Relaxed structures: P-3m1 Ti2O(01-11) on Pmc21 AlGaN2(010) [wurtzite (10-10)]

4 cells of Ti2O(01-11) on 4 of AlGaN2(010), with [2-1-10] along [10-1]; the film is strained by +3.1% and −3.5% in the plane and +0.4% along its normal. The learned potential PET-MAD placed the film on the substrate, for up to three pairs of terminations. DFT then relaxed up to 6 Å on each side of the interface, with the rest of the substrate held and the rest of the film rigid, and the same atoms of each slab alone.

The interface (32 Al, 32 Ga, 64 N, 24 O and 48 Ti atoms), relaxed in r2SCAN+rVV10:
200
Lattice="3.1415 5.0877 0 -9.4244 5.0877 0 0 0 48" pbc="T T F"
N -3.141 1.965 7.273
N 0 1.965 7.273
N -6.283 7.053 7.273
N -3.141 7.053 7.273
Ga 0 0.17 7.486
Ga -6.283 5.258 7.486
Ga -3.142 5.258 7.486
Ga 0 5.258 7.486
Al -1.57 2.531 8.035
Al -7.852 7.619 8.035
Al -4.711 7.619 8.035
Al -1.57 7.619 8.035
N -7.853 4.422 8.141
N -4.712 4.422 8.141
N -1.57 4.422 8.141
N 1.571 4.422 8.141
N -1.571 1.895 9.877
N -7.854 6.983 9.877
N -4.713 6.983 9.877
N -1.571 6.983 9.877
Al -7.854 5.1 9.961
Al -4.712 5.1 9.961
Al -1.571 5.1 9.961
Al 1.571 5.1 9.961
Ga -3.142 2.53 10.804
Ga 0 2.53 10.804
N -6.283 4.499 10.786
N -3.142 4.499 10.786
N 0 4.499 10.786
Ga -6.283 7.618 10.804
Ga -3.142 7.618 10.804
N -6.283 9.587 10.786
Ga 0 0.002 12.644
Ga -6.283 5.09 12.644
Ga -3.142 5.09 12.644
Ga 0 5.09 12.644
N -3.142 1.963 12.673
N 0 1.963 12.673
N -6.283 7.051 12.673
N -3.142 7.051 12.673
Al -4.712 2.544 13.545
Al -1.571 2.544 13.545
Al 1.571 2.544 13.545
Al -4.712 7.632 13.545
N -7.854 4.433 13.582
N -4.712 4.433 13.582
N -1.571 4.433 13.582
N 1.571 4.433 13.582
N -1.571 1.889 15.31
Al -7.854 5.088 15.348
Al -4.712 5.088 15.348
Al -1.571 5.088 15.348
Al 1.571 5.088 15.348
N -7.854 6.977 15.31
N -4.712 6.976 15.31
N -1.571 6.976 15.31
Ga -3.142 2.546 16.249
Ga 0 2.546 16.249
N -6.283 4.507 16.22
N -3.142 4.507 16.22
N 0 4.507 16.22
Ga -6.283 7.634 16.249
Ga -3.141 7.634 16.249
N -6.283 9.595 16.22
Ga 0 0.002 18.079
N -3.142 1.963 18.108
N 0 1.963 18.108
Ga -6.283 5.09 18.079
Ga -3.142 5.09 18.079
Ga 0 5.09 18.079
N -6.283 7.051 18.108
N -3.142 7.051 18.108
Al -4.712 2.544 18.98
Al -1.571 2.544 18.98
Al 1.571 2.544 18.98
N -7.854 4.433 19.018
N -4.712 4.433 19.018
N -1.571 4.433 19.018
N 1.571 4.433 19.018
Al -4.712 7.632 18.98
N -1.571 1.889 20.745
N -7.854 6.977 20.745
N -4.712 6.976 20.745
N -1.571 6.976 20.745
Al -7.854 5.088 20.783
Al -4.712 5.088 20.783
Al -1.571 5.088 20.783
Al 1.571 5.088 20.783
Ga -3.142 2.546 21.684
Ga 0 2.546 21.684
N -6.283 4.507 21.655
N -3.142 4.507 21.655
N 0 4.507 21.655
Ga -6.283 7.634 21.684
Ga -3.141 7.634 21.684
N -6.283 9.595 21.655
Ga -0.003 0.012 23.52
N -3.161 1.945 23.529
N -0.002 1.968 23.548
Ga -6.262 5.104 23.507
Ga -3.14 5.088 23.521
Ga -0.022 5.074 23.524
N -3.137 7.049 23.523
N -6.27 7.064 23.52
Al -1.604 2.518 24.396
N 1.56 4.439 24.448
N -7.835 4.476 24.442
Al -1.578 7.619 24.422
Al -7.83 7.652 24.383
Al -4.701 7.673 24.375
N -4.71 4.427 24.457
N -1.585 4.405 24.474
N -4.687 7.01 26.092
N -1.618 1.801 26.16
Al -4.672 5.123 26.216
Al -7.792 5.161 26.211
N -1.594 6.91 26.164
N -7.79 7.054 26.171
Al -1.622 5.017 26.287
Al 1.538 5.002 26.26
Ga -0.026 2.507 26.897
N -3.19 4.428 27.148
N -6.241 4.629 27.133
Ga -3.168 7.657 27.132
N -6.233 9.705 27.059
Ga -3.172 2.391 27.186
N -0.057 4.383 27.168
Ga -6.133 7.655 27.215
Ti -9.075 5.053 28.987
Ti -6.08 5.273 29.013
O -0.043 2.037 29.098
Ti -3.437 4.013 29.145
Ti -0.449 4.157 29.298
Ti -1.988 6.545 29.292
O 1.557 4.623 29.448
O -4.045 5.855 29.504
Ti -7.505 7.624 29.47
Ti -2.057 1.572 29.63
O -5.44 3.467 29.586
Ti -4.462 7.787 29.618
Ti 0.179 1.993 31.465
Ti 1.839 4.519 31.512
Ti -3.684 5.813 31.534
Ti -5.197 3.281 31.552
O -0.262 4.004 31.597
O -1.874 1.427 31.652
Ti -7.855 4.775 31.743
O -5.749 5.252 31.718
O -4.192 7.845 31.656
Ti -2.325 3.477 31.772
Ti -0.821 5.983 31.768
Ti -6.303 7.214 31.804
Ti -1.54 1.321 33.733
Ti 0.04 3.857 33.743
Ti -3.9 7.686 33.749
Ti -5.461 5.128 33.788
O -2.069 3.32 33.891
O -7.572 4.592 33.878
O -0.488 5.86 33.886
O -5.986 7.142 33.913
Ti -4.154 2.793 34.052
Ti -2.583 5.337 34.052
Ti -8.081 6.609 34.052
Ti -6.51 9.153 34.052
Ti -1.767 3.146 36.016
Ti -7.264 4.418 36.016
Ti -0.196 5.69 36.016
Ti -5.693 6.962 36.016
O -3.867 2.615 36.164
O -2.296 5.159 36.164
O -7.794 6.431 36.164
O -6.223 8.974 36.164
Ti -0.467 0.813 36.298
Ti 1.103 3.357 36.298
Ti -4.394 4.629 36.298
Ti -2.823 7.173 36.298
Ti -3.589 2.463 38.262
Ti -2.018 5.006 38.262
Ti -7.516 6.279 38.262
Ti -5.945 8.822 38.262
O -0.147 0.66 38.385
O 1.424 3.204 38.385
O -4.073 4.476 38.385
O -2.503 7.02 38.385
Ti -0.655 2.682 38.556
Ti -6.152 3.953 38.556
Ti 0.916 5.225 38.556
Ti -4.582 6.497 38.556
Ti -0.016 0.594 40.446
Ti 1.555 3.138 40.446
Ti -3.943 4.41 40.446
Ti -2.372 6.953 40.446
Ti -2.465 2.05 40.697
Ti -0.894 4.594 40.697
Ti -6.392 5.866 40.697
Ti -4.821 8.41 40.697
O -0.49 2.613 40.801
O -5.988 3.885 40.801
O 1.08 5.157 40.801
O -4.417 6.429 40.801

The strained slab of P-3m1 Ti2O(01-11) alone (24 O and 48 Ti atoms), relaxed in r2SCAN+rVV10:
72
Lattice="3.1415 5.0877 0 -9.4244 5.0877 0 0 0 25.6" pbc="T T F"
O 0.023 2.087 7.002
O -5.474 3.359 7.002
O 1.594 4.631 7.002
O -3.904 5.903 7.003
Ti -3.475 3.902 7.103
Ti -8.973 5.174 7.103
Ti -1.905 6.446 7.103
Ti -7.402 7.718 7.103
Ti -1.991 1.544 7.381
Ti -0.42 4.088 7.381
Ti -5.918 5.359 7.381
Ti -4.347 7.903 7.381
Ti 0.216 2.022 9.246
Ti -5.281 3.294 9.246
Ti 1.787 4.566 9.246
Ti -3.711 5.838 9.246
O -1.846 1.492 9.437
O -0.276 4.036 9.437
O -5.773 5.308 9.437
O -4.202 7.852 9.437
Ti -2.368 3.514 9.57
Ti -7.865 4.787 9.57
Ti -0.797 6.058 9.57
Ti -6.295 7.33 9.57
Ti -1.543 1.348 11.519
Ti 0.028 3.892 11.519
Ti -5.47 5.163 11.519
Ti -3.899 7.707 11.519
O -2.07 3.356 11.671
O -7.568 4.628 11.671
O -0.5 5.899 11.671
O -5.997 7.171 11.671
Ti -4.161 2.831 11.819
Ti -2.59 5.375 11.819
Ti -8.088 6.647 11.819
Ti -6.517 9.191 11.819
Ti -1.774 3.184 13.784
Ti -7.271 4.456 13.784
Ti -0.203 5.728 13.784
Ti -5.701 7 13.784
O -3.874 2.653 13.932
O -2.304 5.197 13.932
O -7.801 6.469 13.932
O -6.23 9.013 13.932
Ti -0.475 0.852 14.066
Ti 1.096 3.395 14.066
Ti -4.401 4.667 14.066
Ti -2.831 7.211 14.066
Ti -3.596 2.501 16.03
Ti -2.026 5.045 16.03
Ti -7.523 6.317 16.03
Ti -5.952 8.861 16.03
O -0.154 0.699 16.153
O 1.417 3.243 16.153
O -4.081 4.515 16.153
O -2.51 7.059 16.153
Ti -0.662 2.72 16.324
Ti -6.16 3.992 16.324
Ti 0.909 5.264 16.324
Ti -4.589 6.536 16.324
Ti -0.023 0.632 18.214
Ti 1.547 3.176 18.214
Ti -3.95 4.448 18.214
Ti -2.379 6.992 18.214
Ti -2.472 2.089 18.465
Ti -0.901 4.633 18.465
Ti -6.399 5.904 18.465
Ti -4.828 8.448 18.465
O -0.498 2.652 18.569
O -5.995 3.924 18.569
O 1.073 5.196 18.569
O -4.425 6.468 18.569
